Relaxed point defects in AgZnGaS3 (Cm)

Each is one defect in a periodic cell, named by the atoms that it adds and removes. Nearby atoms may have rearranged, and its site needn't be the most stable one. Unless it was free, the lattice is the bulk crystal's, which may come from another functional.

Li in place of one Zn atom (Ag16Ga16LiS48Zn15, charge -1), relaxed in r2SCAN:
96
Lattice="4.9161 7.5972 -10.2052 -4.9161 7.5972 10.2052 10.4733 7.5972 5.077" pbc="T T T"
Ga 5.389 9.469 -6.814
S 9.646 11.413 -6.652
Ag 2.458 7.601 -5.09
Ag 8.931 13.292 -5.098
S 6.416 9.501 -4.764
Zn 6.001 7.602 -3.495
Zn 5.989 11.393 -3.491
Zn 12.458 13.304 -3.504
S 3.692 7.602 -2.871
S 3.685 11.377 -2.886
S 10.153 13.299 -2.87
Ga 2.958 5.704 -1.707
Ga 2.956 9.497 -1.707
Ga 9.409 11.396 -1.715
Ga 2.977 13.272 -1.679
Ga 9.408 15.197 -1.711
S 0.739 1.903 -1.534
S 0.737 5.699 -1.522
S 7.195 7.602 -1.533
S 0.735 9.505 -1.523
S 7.192 11.408 -1.538
S 0.741 13.298 -1.535
S 13.635 13.286 -1.543
S 7.195 15.199 -1.534
S 13.638 17.111 -1.542
Ag 0.006 3.789 0.02
Ag 6.465 5.694 0.005
Ag 0.048 7.602 0.027
Ag 6.465 9.507 0.006
Ag 0.007 11.412 0.022
Ag 12.92 11.395 -0.007
Ag 6.45 13.306 0.024
Ag 0.054 15.196 0.033
Ag 6.452 17.091 0.025
S 3.953 5.707 0.344
S 3.954 9.495 0.343
S 10.413 11.407 0.334
S 3.964 13.294 0.325
S 10.419 15.198 0.338
Zn 3.539 3.766 1.577
Zn 3.532 7.601 1.611
Zn 10.004 9.502 1.607
Zn 3.538 11.434 1.581
Zn 9.982 13.301 1.617
Li 3.515 15.196 1.631
Zn 9.982 17.096 1.615
S 1.228 3.797 2.248
S 7.696 9.498 2.23
S 1.228 11.408 2.249
S 7.694 13.305 2.249
S 1.238 7.602 2.269
S 1.197 15.2 2.274
S 7.696 17.092 2.25
Ga 0.491 5.687 3.404
Ga 6.957 7.6 3.388
Ga 0.493 9.521 3.405
Ga 6.945 11.406 3.382
Ga 0.471 13.334 3.394
Ga 6.946 18.991 3.381
Ga 6.934 15.198 3.451
S 4.737 7.6 3.565
S -1.728 9.498 3.588
S 4.729 11.392 3.557
S 4.762 15.21 3.597
Ag -2.452 7.602 5.134
Ag 4.017 9.507 5.104
Ag 4.025 13.337 5.087
Ag 4.027 17.083 5.097
S 7.979 7.603 5.427
S 7.961 11.4 5.432
S 1.501 13.301 5.443
S 7.96 18.997 5.431
S 1.502 5.707 5.452
S 1.504 9.499 5.453
S 8.028 15.2 5.462
Zn 1.054 7.604 6.729
Zn 7.543 9.498 6.703
Zn 1.072 11.41 6.714
Zn 7.544 13.303 6.708
Zn 7.548 17.096 6.71
S 5.236 9.498 7.334
S -1.231 11.421 7.321
S 5.241 13.295 7.335
S 5.242 17.099 7.338
S -1.24 7.6 7.352
Ga -1.941 9.523 8.526
Ga 4.492 11.402 8.488
Ga 4.497 15.197 8.486
S 2.275 11.391 8.667
S 8.743 13.304 8.662
Ag 8.001 11.406 10.196
S -0.951 9.503 10.528
S 5.496 11.395 10.537
S 5.504 15.199 10.534
Zn 5.088 13.298 11.811
S 2.781 13.302 12.433

Li in place of one Zn atom (Ag16Ga16LiS48Zn15, atomic moments summing to 0.8 μB), relaxed in r2SCAN:
96
Lattice="4.9161 7.5972 -10.2052 -4.9161 7.5972 10.2052 10.4733 7.5972 5.077" pbc="T T T"
Ga 5.384 9.458 -6.812
S 9.646 11.368 -6.663
Ag 2.469 7.589 -5.109
S 6.428 9.489 -4.769
Zn 5.994 7.595 -3.5
Zn 5.984 11.381 -3.495
Zn 12.454 13.297 -3.509
S 3.688 7.591 -2.872
S 3.684 11.376 -2.887
S 10.144 13.292 -2.892
Ga 2.962 5.688 -1.716
Ga 2.961 9.492 -1.713
Ga 9.415 11.39 -1.728
Ga 2.979 13.273 -1.685
Ga 9.41 15.189 -1.723
S 7.193 7.591 -1.542
S 7.194 11.391 -1.543
S 0.74 13.288 -1.538
S 13.632 13.271 -1.545
S 7.19 15.188 -1.535
S 13.632 17.102 -1.545
Ag 0.019 3.775 0.001
Ag 0.066 7.588 0.002
Ag 6.467 9.493 -0.018
Ag 0.018 11.404 -0.002
Ag 6.447 13.286 -0.011
Ag 0.057 15.186 0.008
S 3.958 5.697 0.338
S 3.959 9.487 0.339
S 10.413 11.393 0.326
S 3.964 13.286 0.323
S 10.426 15.191 0.326
Zn 3.522 3.759 1.558
Zn 3.526 7.593 1.601
Zn 9.997 9.495 1.599
Zn 3.522 11.424 1.561
Zn 9.993 13.294 1.599
Li 3.505 15.188 1.621
Zn 9.993 17.088 1.601
S 1.222 3.777 2.243
S 7.683 9.496 2.222
S 1.22 11.401 2.243
S 7.693 13.299 2.227
S 7.692 17.08 2.226
S 1.235 7.59 2.252
S 1.189 15.188 2.262
Ga 0.499 5.676 3.398
Ga 6.962 7.592 3.387
Ga 0.499 9.501 3.398
Ga 6.966 11.403 3.382
Ga 0.469 13.32 3.391
Ga 6.994 15.189 3.439
Ga 6.966 18.975 3.382
S 11.213 9.489 3.539
S 4.73 11.413 3.544
S 11.209 13.28 3.546
S 11.208 17.093 3.548
S -1.726 5.693 3.584
S 4.738 7.591 3.555
S -1.726 9.486 3.584
S 4.789 15.189 3.596
Ag 4.031 13.313 5.028
Ag 4.032 17.068 5.027
Ag 4.018 5.683 5.067
Ag -2.45 7.588 5.119
Ag 4.017 9.498 5.066
S 1.506 5.688 5.446
S 7.983 7.594 5.425
S 1.506 9.493 5.447
S 7.972 11.393 5.43
S 1.51 13.294 5.438
S 7.972 18.988 5.43
S 8.034 15.191 5.464
Zn 1.057 7.591 6.718
Zn 7.536 9.489 6.697
Zn 1.07 11.4 6.708
Zn 7.546 13.292 6.707
Zn 7.546 17.091 6.708
S -1.235 7.59 7.339
S 5.226 9.49 7.313
S -1.231 11.401 7.317
S 5.231 13.292 7.314
S 5.231 17.087 7.313
Ga -1.938 9.504 8.519
Ga 4.5 11.391 8.478
Ga 4.499 15.19 8.481
S 2.278 11.388 8.663
Ag 1.53 9.491 10.192
Ag 8.006 11.4 10.187
Ag 1.549 13.289 10.187
Ag 8.004 18.97 10.186
S -0.952 9.492 10.527
S 5.496 11.393 10.533
S 5.502 15.191 10.529
Zn 5.081 13.294 11.805
S 2.766 13.285 12.427
